Relaxed crystal structures

Ti2N (I41/amd), relaxed in PBE:
{"group": "I4_1/amd", "origin": 2, "cell": {"a": 4.145, "c": 8.88}, "sites": [["Ti", "8e", 0, 0.25, 0.1059], ["N", "4a", 0, 0.75, 0.125]]}

Ti2TaN3 (Immm), relaxed in PBE:
{"group": "Immm", "cell": {"a": 3.047, "b": 9.151, "c": 4.307}, "sites": [["Ta", "2a", 0, 0, 0], ["Ti", "4g", 0, 0.3312, 0], ["N", "2c", 0.5, 0.5, 0], ["N", "4h", 0, 0.3303, 0.5]]}

Ti2B2N (R-3m), relaxed in PBE:
{"group": "R-3m", "cell": {"a": 3, "c": 17.339}, "sites": [["Ti", "6c", 0, 0, 0.4051], ["B", "6c", 0, 0, 0.1695], ["N", "3a", 0, 0, 0]]}

Ti2B2N (R-3m), relaxed in PBE:
{"group": "R-3m", "cell": {"a": 3.012, "c": 34.257}, "sites": [["Ti", "3a", 0, 0, 0], ["Ti", "3b", 0, 0, 0.5], ["Ti", "6c", 0, 0, 0.4053], ["B", "6c", 0, 0, 0.1192], ["B", "6c", 0, 0, 0.2132], ["N", "6c", 0, 0, 0.2985]]}

Ti2VN3 (Immm), relaxed in PBE:
{"group": "Immm", "cell": {"a": 2.976, "b": 8.943, "c": 4.199}, "sites": [["V", "2a", 0, 0, 0], ["Ti", "4g", 0, 0.337, 0], ["N", "2c", 0.5, 0.5, 0], ["N", "4h", 0, 0.3325, 0.5]]}

TiBN (Cmcm), relaxed in PBE:
{"group": "Cmcm", "cell": {"a": 3.051, "b": 11.058, "c": 3.042}, "sites": [["Ti", "4c", 0, 0.1336, 0.25], ["B", "4c", 0, 0.4644, 0.25], ["N", "4c", 0, 0.331, 0.25]]}

Ti2B2N (R-3m), relaxed in PBE:
{"group": "R-3m", "cell": {"a": 3.016, "c": 68.301}, "sites": [["Ti", "3a", 0, 0, 0], ["Ti", "3b", 0, 0, 0.5], ["Ti", "6c", 0, 0, 0.2976], ["Ti", "6c", 0, 0, 0.4051], ["Ti", "6c", 0, 0, 0.4526], ["B", "6c", 0, 0, 0.0961], ["B", "6c", 0, 0, 0.2378], ["B", "6c", 0, 0, 0.1431], ["B", "6c", 0, 0, 0.1903], ["N", "6c", 0, 0, 0.3514], ["N", "6c", 0, 0, 0.0533]]}
